Relaxed point defects in MgCdTe2 (P-3m1)

Each is one defect in a periodic cell, named by the atoms that it adds and removes. Nearby atoms may have rearranged, and its site needn't be the most stable one. Unless it was free, the lattice is the bulk crystal's, which may come from another functional.

One Cd vacancy (Cd23Mg24Te48, charge -2), relaxed in r2SCAN+rVV10:
95
Lattice="0 0 13.831 12.746 7.3589 0 0 14.7178 0" pbc="T T T"
Mg 2.083 3.686 0.008
Mg 6.36 3.674 0.009
Mg 8.508 7.32 0.005
Mg 4.246 7.359 0.019
Mg 6.383 11.031 0.009
Mg 10.657 11.046 0.005
Mg 2.151 11.071 0.007
Mg 4.234 14.682 0.008
Mg 8.494 14.717 0.017
Mg 12.745 14.732 0.009
Mg 10.596 18.427 0.006
Mg 12.745 7.358 0.218
Te 10.593 6.117 1.637
Te 12.741 9.841 1.637
Te 2.148 13.477 1.638
Te 4.243 2.452 1.663
Te 2.116 6.126 1.695
Te 6.378 6.132 1.693
Te 4.243 9.818 1.695
Te 8.494 9.81 1.658
Te 6.362 13.491 1.693
Te 10.622 13.486 1.692
Te 8.498 17.18 1.691
Te 12.745 17.173 1.659
Cd 2.069 3.587 3.46
Cd 6.37 3.679 3.457
Cd 4.246 7.357 3.458
Cd 8.596 7.357 3.457
Cd 10.668 10.95 3.454
Cd 6.371 11.038 3.457
Cd 2.073 11.128 3.458
Cd 4.145 14.719 3.458
Cd 8.494 14.719 3.455
Cd 12.744 14.718 3.457
Cd 10.673 18.486 3.455
Te 4.243 4.896 5.223
Te 2.12 8.591 5.221
Te 6.379 8.584 5.221
Te 8.5 12.258 5.219
Te 6.363 15.944 5.223
Te 10.625 15.95 5.219
Te 2.149 1.239 5.279
Te 8.498 4.905 5.253
Te 10.594 8.599 5.274
Te 0.001 12.234 5.277
Te 4.247 12.266 5.255
Te 12.744 12.261 5.253
Mg 12.741 7.358 6.696
Mg 2.146 3.648 6.909
Mg 6.381 3.686 6.905
Mg 4.247 7.358 6.896
Mg 8.509 7.394 6.905
Mg 2.084 11.03 6.908
Mg 6.359 11.045 6.904
Mg 10.592 11.006 6.905
Mg 8.496 14.718 6.895
Mg 12.744 14.703 6.904
Mg 4.234 14.755 6.91
Mg 10.658 18.388 6.905
Te 4.281 2.474 8.647
Te 2.134 6.122 8.577
Te 6.371 6.148 8.578
Te 10.637 6.143 8.582
Te 4.229 9.804 8.577
Te 8.455 9.833 8.643
Te 12.739 9.793 8.587
Te 2.104 13.499 8.589
Te 6.369 13.508 8.576
Te 10.603 13.48 8.576
Te 12.744 17.125 8.643
Te 8.508 17.165 8.576
Cd 2.107 3.656 10.374
Cd 6.37 3.68 10.373
Cd 4.245 7.36 10.374
Cd 8.523 7.358 10.371
Cd 12.743 7.358 10.372
Cd 6.37 11.037 10.371
Cd 10.632 11.014 10.371
Cd 2.11 11.062 10.373
Cd 4.22 14.717 10.373
Cd 8.496 14.716 10.371
Cd 12.744 14.717 10.372
Cd 10.635 18.419 10.371
Te 8.461 4.884 12.099
Te 4.288 12.243 12.101
Te 12.744 12.309 12.101
Te 2.105 1.215 12.161
Te 4.233 4.911 12.17
Te 2.138 8.596 12.168
Te 6.373 8.567 12.167
Te 10.638 8.576 12.156
Te 0 12.284 12.157
Te 8.512 12.271 12.166
Te 6.37 15.929 12.167
Te 10.607 15.954 12.167
